Relaxed surfaces of ZrNi2Si2 (I4/mmm)

Miller indices refer to the conventional cell with roughly a = 3.8 Å, c = 9.7 Å. A slab's termination, or an adsorbate's site, needn't be the most stable one. Unless it was free, the lattice is the bulk crystal's, which may come from another functional.

A (001) slab (4 Ni, 4 Si and 2 Zr atoms), relaxed in r2SCAN with the first 6 atoms held:
10
Lattice="3.7518 0 0 0 3.7518 0 0 0 23.4717" pbc="T T F"
Zr 0 0 6.674
Si 1.876 1.876 7.226
Ni 1.876 0 8.659
Ni 0 1.876 8.659
Si 0 0 9.904
Zr 1.876 1.876 11.068
Si 0 0 12.232
Ni 1.876 0 13.488
Ni 0 1.876 13.488
Si 1.876 1.876 14.669

A (001) slab with CH3 added as an adsorbate (1 C, 3 H, 8 Ni, 8 Si and 4 Zr atoms), relaxed in r2SCAN with the first 12 atoms held:
24
Lattice="3.7518 3.7518 0 -3.7518 3.7518 0 0 0 23.4717" pbc="T T F"
Zr 0 0 6.674
Zr 0 3.752 6.674
Si -1.876 1.876 7.226
Si 1.876 1.876 7.226
Ni 0 1.876 8.659
Ni -1.876 3.752 8.659
Ni 1.876 3.752 8.659
Ni 0 5.628 8.659
Si 0 0 9.904
Si 0 3.752 9.904
Zr -1.876 1.876 11.068
Zr 1.876 1.876 11.068
Si 0.004 3.752 12.235
Si 3.748 3.752 12.235
Ni -0.049 1.876 13.506
Ni -1.876 3.704 13.498
Ni 1.876 3.802 13.514
Ni 0.049 5.628 13.506
Si -1.876 5.623 14.584
Si -1.876 1.887 14.87
C -1.876 1.922 16.748
H -0.989 2.443 17.113
H 0.989 6.195 17.113
H 1.876 4.66 17.152

A (001) slab with CH3 added as an adsorbate (1 C, 3 H, 8 Ni, 8 Si and 4 Zr atoms), relaxed in r2SCAN with the first 12 atoms held:
24
Lattice="3.7518 3.7518 0 -3.7518 3.7518 0 0 0 23.4717" pbc="T T F"
Si -1.876 1.876 6.303
Si 1.876 1.876 6.303
Ni 0 1.876 7.483
Ni -1.876 3.752 7.483
Ni 1.876 3.752 7.483
Ni 0 5.628 7.483
Si 0 0 8.739
Si 0 3.752 8.739
Zr -1.876 1.876 9.904
Zr 1.876 1.876 9.904
Si 0 0 11.068
Si 0 3.752 11.068
Ni -0.001 1.881 12.297
Ni -1.872 3.751 12.299
Ni 1.871 3.751 12.3
Ni 0 5.624 12.303
Si -1.873 1.875 13.701
Si 1.872 1.874 13.701
Zr 0 3.751 14.294
Zr -0.002 7.497 14.516
C -0.009 7.441 16.776
H -2.893 4.211 17.197
H 2.852 4.167 17.2
H 0.019 6.417 17.168
